Relaxed structures: Fm-3m CoSi2(111) on C2/c BiVO4(110)

8 cells of CoSi2(111) on 3 of BiVO4(110), with [2-31] along [1-1-2]; the film is strained by +2.1% and −2.7% in the plane and +0.6% along its normal. The learned potential PET-MAD placed the film on the substrate, for up to three pairs of terminations. DFT then relaxed up to 6 Å on each side of the interface, with the rest of the substrate held and the rest of the film rigid, and the same atoms of each slab alone.

The interface (24 Bi, 32 Co, 96 O, 64 Si and 24 V atoms), relaxed in r2SCAN+rVV10:
240
Lattice="-7.6648 6.323 0 -7.6664 -6.323 0 0 0 43.2" pbc="T T F"
O -9.778 -2.325 6.558
O -4.667 -2.325 6.558
O -7.222 3.998 6.558
Bi -6.342 -4.201 6.792
Bi -8.897 2.122 6.792
Bi -3.786 2.122 6.792
O -13.42 -0.037 6.971
O -8.31 -0.037 6.971
O -3.199 -0.037 6.971
O -8.209 -5.301 7.435
O -10.763 1.022 7.435
O -5.652 1.022 7.435
V -8.828 -1.511 7.634
V -3.718 -1.511 7.634
V -6.272 4.812 7.634
O -7.395 -2.547 7.929
O -9.949 3.776 7.929
O -4.839 3.776 7.929
O -5.26 -4.105 8.643
O -7.814 2.218 8.643
O -2.704 2.218 8.643
V -8.96 -5.154 8.934
V -11.514 1.169 8.934
V -6.404 1.169 8.934
O -9.644 -1.286 9.173
O -4.534 -1.286 9.173
O -7.088 5.037 9.173
O -12.183 -0.229 9.701
O -7.072 -0.229 9.701
O -1.962 -0.229 9.701
O -7.771 -4.564 9.969
Bi -11.449 -2.432 10.029
Bi -6.339 -2.432 10.029
O -10.325 1.76 9.969
O -5.215 1.76 9.969
Bi -8.893 3.891 10.029
Bi -14.027 0.146 11.279
Bi -8.916 0.146 11.279
Bi -3.806 0.146 11.279
O -10.191 -4.097 11.394
O -5.08 -4.097 11.394
O -7.635 2.226 11.394
O -8.228 -2.155 11.622
O -3.117 -2.155 11.622
O -5.672 4.168 11.622
O -10.783 -1.178 12.054
O -5.672 -1.178 12.054
O -8.227 5.145 12.054
V -8.941 -3.512 12.411
V -11.495 2.811 12.411
V -6.385 2.811 12.411
O -7.664 -4.643 12.702
O -10.218 1.681 12.702
O -5.108 1.681 12.702
O -12.773 0.281 13.299
O -7.663 0.281 13.299
O -2.552 0.281 13.299
V -11.496 -0.85 13.589
V -6.385 -0.85 13.589
V -1.275 -0.85 13.589
O -9.654 -3.183 13.946
O -4.543 -3.183 13.946
O -7.098 3.14 13.946
O -12.209 -2.207 14.378
O -7.099 -2.207 14.378
O -9.653 4.116 14.378
O -10.219 -0.305 14.622
O -5.108 -0.305 14.622
O -7.663 6.018 14.622
Bi -6.386 -4.543 14.753
Bi -8.941 1.78 14.753
Bi -3.83 1.78 14.753
Bi -8.941 -1.89 15.927
Bi -3.831 -1.89 15.927
Bi -6.385 4.433 15.927
O -12.774 0.195 16.059
O -7.663 0.195 16.059
O -2.553 0.195 16.059
O -8.229 -4.226 16.302
O -10.784 2.097 16.302
O -5.673 2.097 16.302
O -10.784 -3.249 16.734
O -5.674 -3.249 16.734
O -8.228 3.074 16.734
V -11.497 0.74 17.091
V -6.386 0.74 17.091
V -1.276 0.74 17.091
O -10.22 -0.391 17.382
O -5.109 -0.391 17.382
O -7.664 5.932 17.382
O -12.775 -1.79 17.979
O -7.664 -1.79 17.979
O -2.554 -1.79 17.979
V -11.498 -2.921 18.269
V -6.387 -2.921 18.269
V -8.941 3.402 18.269
O -12.21 1.069 18.626
O -7.099 1.069 18.626
O -1.989 1.069 18.626
O -7.07 -4.264 19.046
O -4.528 2.071 19.056
O -9.608 2.088 19.16
O -10.186 -2.389 19.293
O -5.139 -2.357 19.333
O -7.682 4.025 19.267
Bi -8.998 -0.366 19.43
Bi -14.062 -0.343 19.38
Bi -3.904 -0.293 19.478
Bi -8.985 -4.043 20.582
Bi -11.51 2.381 20.636
O -12.936 -1.914 20.681
Bi -6.556 2.449 20.663
O -7.819 -1.848 20.895
O -2.689 -1.815 20.92
O -0.466 0.03 20.881
O -10.727 -0.115 20.976
O -5.673 -0.083 20.992
O -3.043 1.045 21.424
V -11.547 -1.486 21.693
V -8.892 5.059 21.747
V -6.443 -1.367 21.813
O -8.228 1.008 21.89
O -13.177 1.088 21.878
O -10.457 -2.825 22
O -7.802 3.796 21.989
O -5.347 -2.684 22.145
O -5.309 2.422 22.532
O -10.488 2.306 22.682
V -3.859 1.663 22.86
O -7.624 -3.929 23.032
O -12.083 -1.106 23.179
V -9.191 1.395 23.209
V -6.029 -4.518 23.292
O -1.648 -0.757 23.305
O -7.022 -0.994 23.384
O -4.427 0.245 23.572
Bi -3.607 -1.709 23.949
Bi -8.756 -2.209 24.047
O -9.789 0.068 24.302
O -8.422 2.373 24.439
O -3.281 2.487 24.403
O -4.848 -3.772 24.548
O -14.012 0.494 24.451
Bi -6.075 4 24.605
Si -10.054 -0.183 25.99
Si -3.927 2.677 25.961
Si -6.114 -0.241 26.075
Si -13.831 0.015 26.061
Si -8.197 2.688 26.083
Si -2.119 -0.3 26.243
Si -12.036 2.685 26.168
Si -7.987 -3.552 26.495
Co -4.125 -1.348 26.632
Co -12.005 -1.448 26.706
Co -8.064 -1.318 26.717
Co -6.04 1.894 26.73
Co -7.886 4.88 26.766
Co -2.181 1.734 27.085
Co -10.074 1.779 27.08
Co -6.127 -4.455 27.325
Si -10.015 -2.352 27.505
Si -6.074 -2.256 27.47
Si -9.885 3.943 27.508
Si -4.192 0.743 27.598
Si -8.031 0.755 27.592
Si -11.905 0.612 27.673
Si -7.978 -5.712 27.756
Si -6.112 3.88 27.774
Si -4.193 -1.52 29.044
Si -11.864 -1.56 29.09
Si -8.039 -1.521 29.069
Si -6.101 1.626 29.094
Si -8.027 4.754 29.127
Si -9.944 1.526 29.279
Si -2.292 1.555 29.291
Si -6.119 -4.826 29.449
Co -6.107 -2.626 29.74
Co -9.941 -2.573 29.835
Co -9.974 3.718 29.796
Co -7.983 0.572 29.906
Co -4.236 0.559 29.917
Co -8.067 -5.816 30.015
Co -11.837 0.505 29.993
Co -6.113 3.729 29.967
Si -8.044 -3.597 30.687
Si -9.884 -0.478 30.71
Si -6.114 -0.507 30.671
Si -2.346 -0.506 30.705
Si -11.855 2.718 30.697
Si -8.045 2.713 30.693
Si -4.189 2.711 30.688
Si -13.781 -0.506 30.754
Si -8.034 -5.763 32.22
Si -9.95 -2.602 32.22
Si -6.117 -2.602 32.22
Si -11.866 0.56 32.22
Si -8.033 0.56 32.22
Si -4.2 0.56 32.22
Si -9.949 3.721 32.22
Si -6.116 3.721 32.22
Co -8.035 -3.618 33.001
Co -13.784 -0.457 33.001
Co -9.951 -0.457 33.001
Co -6.118 -0.457 33.001
Co -2.285 -0.457 33.001
Co -11.867 2.705 33.001
Co -8.034 2.705 33.001
Co -4.201 2.705 33.001
Si -6.117 -4.643 33.788
Si -11.866 -1.481 33.788
Si -8.033 -1.481 33.788
Si -4.2 -1.481 33.788
Si -9.949 1.68 33.788
Si -6.116 1.68 33.788
Si -2.284 1.68 33.788
Si -8.032 4.842 33.788
Si -8.037 -3.624 35.297
Si -13.786 -0.463 35.297
Si -9.953 -0.463 35.297
Si -6.121 -0.463 35.297
Si -2.288 -0.463 35.297
Si -11.869 2.699 35.297
Si -8.037 2.699 35.297
Si -4.204 2.699 35.297
Co -6.122 -4.653 36.088
Co -11.871 -1.491 36.088
Co -8.038 -1.491 36.088
Co -4.206 -1.491 36.088
Co -9.954 1.67 36.088
Co -6.122 1.67 36.088
Co -2.289 1.67 36.088
Co -8.037 4.832 36.088
Si -8.039 -5.684 36.715
Si -9.955 -2.523 36.715
Si -6.122 -2.523 36.715
Si -11.871 0.639 36.715
Si -8.038 0.639 36.715
Si -4.205 0.639 36.715
Si -9.954 3.8 36.715
Si -6.121 3.8 36.715

The strained slab of Fm-3m CoSi2(111) alone (32 Co and 64 Si atoms), relaxed in r2SCAN+rVV10:
96
Lattice="-7.6648 6.323 0 -7.6664 -6.323 0 0 0 24" pbc="T T F"
Si -8.091 -3.518 6.735
Si -13.84 -0.357 6.735
Si -10.007 -0.357 6.735
Si -6.174 -0.357 6.735
Si -2.341 -0.357 6.735
Si -11.923 2.805 6.735
Si -8.09 2.805 6.735
Si -4.257 2.805 6.735
Co -6.175 -4.543 7.398
Co -11.923 -1.382 7.398
Co -8.091 -1.382 7.398
Co -4.258 -1.382 7.398
Co -10.007 1.78 7.398
Co -6.174 1.78 7.398
Co -2.341 1.78 7.398
Co -8.09 4.941 7.398
Si -8.091 -5.572 8.17
Si -10.007 -2.41 8.17
Si -6.174 -2.41 8.17
Si -11.923 0.751 8.17
Si -8.09 0.751 8.17
Si -4.257 0.751 8.17
Si -10.006 3.913 8.17
Si -6.173 3.913 8.17
Si -6.174 -4.558 9.688
Si -11.923 -1.396 9.688
Si -8.09 -1.396 9.688
Si -4.257 -1.396 9.688
Si -10.006 1.765 9.688
Si -6.173 1.765 9.688
Si -2.341 1.765 9.688
Si -8.089 4.927 9.688
Co -8.091 -5.583 10.467
Co -10.007 -2.421 10.467
Co -6.174 -2.421 10.467
Co -11.923 0.74 10.467
Co -8.09 0.74 10.467
Co -4.257 0.74 10.467
Co -10.006 3.902 10.467
Co -6.173 3.902 10.467
Si -8.09 -3.44 11.219
Si -4.258 -3.44 11.219
Si -13.839 -0.279 11.219
Si -10.006 -0.279 11.219
Si -6.174 -0.279 11.219
Si -2.341 -0.279 11.219
Si -8.09 2.883 11.219
Si -4.257 2.883 11.219
Si -8.09 -5.573 12.756
Si -10.006 -2.412 12.756
Si -6.173 -2.412 12.756
Si -8.089 0.75 12.756
Si -11.922 0.75 12.756
Si -4.256 0.75 12.756
Si -10.005 3.912 12.756
Si -6.172 3.912 12.756
Co -8.091 -3.428 13.537
Co -4.259 -3.428 13.537
Co -13.84 -0.267 13.537
Co -10.007 -0.267 13.537
Co -6.175 -0.267 13.537
Co -2.342 -0.267 13.537
Co -8.091 2.895 13.537
Co -4.258 2.895 13.537
Si -6.174 -4.453 14.324
Si -11.922 -1.291 14.324
Si -8.09 -1.291 14.324
Si -4.257 -1.291 14.324
Si -10.005 1.87 14.324
Si -6.173 1.87 14.324
Si -2.34 1.87 14.324
Si -8.089 5.032 14.324
Si -8.094 -3.434 15.833
Si -4.261 -3.434 15.833
Si -13.843 -0.273 15.833
Si -10.01 -0.273 15.833
Si -6.177 -0.273 15.833
Si -2.344 -0.273 15.833
Si -8.093 2.889 15.833
Si -4.26 2.889 15.833
Co -6.179 -4.462 16.624
Co -11.927 -1.301 16.624
Co -8.095 -1.301 16.624
Co -4.262 -1.301 16.624
Co -10.011 1.861 16.624
Co -6.178 1.861 16.624
Co -2.345 1.861 16.624
Co -8.094 5.022 16.624
Si -8.095 -5.494 17.251
Si -10.011 -2.333 17.251
Si -6.179 -2.333 17.251
Si -11.927 0.829 17.251
Si -8.095 0.829 17.251
Si -4.262 0.829 17.251
Si -10.01 3.99 17.251
Si -6.178 3.99 17.251
